Relaxed surfaces of TlIn2GaO8H4 (P21)

Miller indices refer to the conventional cell with roughly a = 12.9 Å, b = 4.5 Å, c = 6.1 Å, beta = 121.8°. A slab's termination, or an adsorbate's site, needn't be the most stable one. Unless it was free, the lattice is the bulk crystal's, which may come from another functional.

A (001) slab (4 Ga, 16 H, 8 In, 32 O and 4 Tl atoms), relaxed in r2SCAN+rVV10 with the first 32 atoms held:
64
Lattice="4.5339 0 0 0 12.9058 0 0 0 23.7586" pbc="T T F"
O 1.236 5.755 9.727
O 1.204 2.33 9.852
O 1.09 8.973 9.889
O 1.081 11.91 9.983
Tl 0.029 4.054 10.399
In 4.528 0.714 10.536
In 4.506 7.317 10.468
Ga 4.519 10.419 10.519
H 2.437 5.74 10.635
H 2.432 2.326 10.727
H 2.416 9.016 10.786
H 2.432 11.87 10.779
O 3.271 2.323 11.303
O 3.239 5.737 11.275
O 3.289 11.917 11.307
O 3.245 8.982 11.352
O 0.978 10.346 12.407
O 0.972 0.685 12.483
O 1.004 4.099 12.455
O 1.022 7.411 12.452
H 0.165 4.096 13.031
H 0.165 7.458 12.979
H 0.149 10.312 12.973
H 0.17 0.682 13.124
In 2.261 5.708 13.222
Ga 2.252 8.909 13.24
In 2.239 12.011 13.291
Tl 2.296 2.369 13.359
O 3.348 7.418 13.776
O 3.471 4.092 13.907
O 3.357 10.355 13.869
O 3.503 0.667 14.031
O 1.238 0.902 7.041
O 1.229 10.378 7.107
O 1.285 4.243 7.165
O 1.319 7.114 7.155
H 0.335 4.274 7.424
H 0.377 7.078 7.43
H 0.346 0.885 7.474
H 0.366 10.397 7.601
In 2.232 2.507 8.02
Ga 2.224 5.682 8.125
In 2.241 8.801 8.134
Tl 2.27 12.08 8.097
O 3.443 4.198 8.477
O 3.54 0.887 8.598
O 3.461 7.134 8.586
O 3.555 10.377 8.761
O 1.288 8.952 14.998
O 1.273 5.535 15.161
O 1.194 12.194 15.172
O 1.176 2.225 15.281
Ga 4.491 0.74 15.634
In 4.508 10.527 15.624
In 4.499 3.915 15.739
Tl 0.003 7.248 15.662
H 2.633 8.931 16.158
H 2.602 2.149 16.334
H 2.613 5.537 16.284
H 2.643 12.25 16.329
O 3.552 2.179 16.594
O 3.586 12.214 16.604
O 3.505 5.52 16.717
O 3.496 8.95 16.652

A (101) slab (6 Ga, 24 H, 12 In, 48 O and 6 Tl atoms), relaxed in r2SCAN+rVV10:
96
Lattice="4.5339 0 0 0 16.9373 0 0 0 27.5678" pbc="T T F"
O 1.183 14.772 7.165
O 3.407 1.262 7.422
Tl 2.303 16.526 7.521
H 0.321 14.926 7.679
O 1.228 11.661 8.232
H 2.91 3.743 8.535
H 0.29 11.719 8.541
In 2.196 13.494 8.663
O 3.578 15.076 8.701
O 1.204 8.956 9.012
In 4.301 1.67 9.277
O 3.392 3.536 9.344
H 0.253 9.049 9.259
O 1.033 0.007 9.362
Ga 2.153 10.572 9.585
O 3.428 12.041 9.573
O 1.21 5.692 9.691
H 0.291 5.761 10.045
H 2.282 0.163 10.104
In 2.164 7.505 10.265
O 3.392 9.247 10.25
O 1.085 14.182 10.299
Ga 4.46 15.7 10.366
O 3.179 0.364 10.592
O 0.916 2.402 10.99
H 2.353 14.482 11.118
Tl 2.246 4.332 11.183
O 3.503 6.144 11.213
O 1.234 11.117 11.153
In 4.45 12.788 11.335
H 0.117 2.647 11.598
O 3.217 14.623 11.632
H 2.383 11.374 12.027
O 1.197 7.862 12.089
Tl 4.465 9.64 12.147
O 0.893 16.262 12.171
In 2.144 1.19 12.389
O 3.425 2.904 12.468
O 3.219 11.559 12.606
H 0.052 16.414 12.706
H 2.379 8.094 12.927
O 1.057 4.675 13.088
In 4.476 6.463 13.079
O 0.976 13.527 13.209
O 3.241 8.245 13.476
Ga 2.172 15.163 13.501
O 3.244 16.742 13.545
H 0.107 13.74 13.712
H 2.374 4.885 13.856
O 0.977 1.884 14.023
Ga 4.439 3.463 14.067
O 0.974 10.381 14.092
O 3.243 5.099 14.359
In 2.209 12.162 14.489
O 3.324 13.951 14.48
H 0.112 10.532 14.641
H 2.319 2.212 14.862
O 0.952 7.067 14.961
O 1.158 15.722 15.1
In 4.411 0.498 15.179
O 3.16 2.364 15.397
Tl 2.198 8.986 15.42
H 0.116 7.252 15.541
O 3.464 10.764 15.478
O 0.95 4.003 15.936
H 2.384 15.978 15.97
In 2.183 5.837 16.233
H 0.087 4.144 16.45
O 3.501 7.509 16.415
O 1.237 12.482 16.355
Tl 4.513 14.293 16.385
O 3.183 16.224 16.578
O 0.912 1.324 16.975
Ga 2.193 2.926 17.202
O 3.352 4.444 17.269
O 1.125 9.379 17.318
In 4.431 11.12 17.303
H 0.015 1.525 17.464
H 2.558 12.865 17.523
O 3.476 12.934 17.877
O 1.161 6.585 17.995
Ga 4.42 8.054 17.983
O 3.3 1.681 18.206
O 1.125 15.09 18.223
In 2.034 0.019 18.29
H 2.52 9.577 18.308
O 3.471 9.67 18.556
O 1.311 3.55 18.867
In 4.463 5.132 18.905
H 2.557 6.907 19.027
H 0.643 14.882 19.033
O 3.495 6.965 19.335
H 2.588 3.7 19.889
Tl 0.036 2.099 20.047
O 1.14 0.427 20.146
O 3.45 3.854 20.402

A (100) slab (2 Ga, 8 H, 4 In, 16 O and 2 Tl atoms), relaxed in r2SCAN+rVV10:
32
Lattice="4.5339 0 0 0 6.1176 0 0 0 25.0873" pbc="T T F"
H 2.994 4.781 6.735
O 3.148 2.424 7.354
O 3.523 5.225 7.412
Tl 2.388 0.846 8.429
In 4.345 3.628 8.532
O 1.021 5.331 9.359
O 1.01 2.303 9.624
H 0.223 5.884 9.71
H 2.323 2.934 10.106
O 3.507 0.467 10.313
O 3.196 3.404 10.38
Ga 4.472 1.944 11.194
In 2.199 5.182 11.256
O 1.057 0.664 12.087
O 0.94 3.554 12.226
H 2.366 1.445 12.534
H 0.099 4.016 12.553
O 3.207 1.906 12.861
O 3.324 4.797 13
In 4.466 0.279 13.831
Ga 2.205 3.517 13.894
O 0.929 2.057 14.707
O 1.241 4.994 14.774
H 0.056 2.527 14.981
H 2.49 5.694 15.377
O 3.277 3.158 15.463
O 3.288 0.129 15.728
In 2.078 1.833 16.556
Tl 0.121 4.614 16.658
O 1.256 0.236 17.675
O 0.881 3.037 17.734
H 0.727 0.68 18.353

A (001) slab (6 Ga, 24 H, 12 In, 48 O and 6 Tl atoms), relaxed in r2SCAN+rVV10 with the first 40 atoms held:
96
Lattice="4.5339 0 0 0 12.9058 0 0 0 28.9657" pbc="T T F"
O 3.271 2.323 11.303
O 3.239 5.737 11.275
O 3.289 11.917 11.307
O 3.245 8.982 11.352
O 0.978 10.346 12.407
O 0.972 0.685 12.483
O 1.004 4.099 12.455
O 1.022 7.411 12.452
H 0.165 4.096 13.031
H 0.165 7.458 12.979
H 0.149 10.312 12.973
H 0.17 0.682 13.124
In 2.261 5.708 13.222
Ga 2.252 8.909 13.24
In 2.239 12.011 13.291
Tl 2.296 2.369 13.359
O 3.348 7.418 13.776
O 3.471 4.092 13.907
O 3.357 10.355 13.869
O 3.503 0.667 14.031
O 1.236 8.966 14.934
O 1.204 5.542 15.059
O 1.09 12.184 15.096
O 1.081 2.215 15.19
Tl 0.029 7.265 15.606
Ga 4.519 0.725 15.726
In 4.528 3.926 15.743
In 4.506 10.528 15.675
H 2.437 8.952 15.842
H 2.432 5.537 15.934
H 2.432 2.175 15.986
H 2.416 12.227 15.993
O 3.289 2.223 16.514
O 3.271 5.534 16.51
O 3.239 8.948 16.482
O 3.245 12.193 16.559
O 0.978 0.651 17.614
O 0.972 3.896 17.69
O 1.004 7.311 17.662
O 1.022 10.622 17.659
O 1.238 0.914 7.015
O 1.23 10.38 7.099
O 1.255 4.262 7.202
O 1.28 7.122 7.212
H 0.34 0.893 7.437
H 0.3 4.29 7.443
H 0.334 7.092 7.482
H 0.36 10.405 7.582
In 2.214 2.516 8.015
Tl 2.265 12.089 8.072
Ga 2.189 5.695 8.173
In 2.223 8.812 8.16
O 3.423 4.209 8.471
O 3.543 0.895 8.558
O 3.447 7.14 8.593
O 3.56 10.389 8.74
O 1.256 5.759 9.823
O 1.225 2.316 9.862
O 1.094 8.99 9.929
O 1.105 11.919 9.976
Tl 4.521 4.039 10.385
In 4.51 0.708 10.496
In 4.481 7.328 10.472
Ga 4.512 10.447 10.49
H 2.409 2.324 10.733
H 2.387 5.74 10.664
H 2.39 9.024 10.808
H 2.418 11.876 10.769
H 0.123 0.609 18.158
H 0.142 7.31 18.233
H 0.151 10.663 18.197
H 0.12 3.893 18.301
In 2.215 2.305 18.494
In 2.243 8.926 18.47
Ga 2.245 12.092 18.476
Tl 2.255 5.595 18.58
O 3.361 0.643 19.037
O 3.372 10.62 18.99
O 3.523 3.875 19.143
O 3.492 7.318 19.104
O 1.294 12.15 20.225
O 1.181 2.494 20.373
O 1.276 8.738 20.408
O 1.156 5.424 20.495
In 4.49 0.821 20.806
Ga 4.456 3.939 20.792
Tl 4.532 10.45 20.893
In 4.48 7.118 20.95
H 2.627 12.134 21.384
H 2.601 2.542 21.483
H 2.567 5.344 21.523
H 2.607 8.741 21.529
O 3.547 2.511 21.754
O 3.522 5.371 21.763
O 3.497 12.16 21.866
O 3.505 8.72 21.951
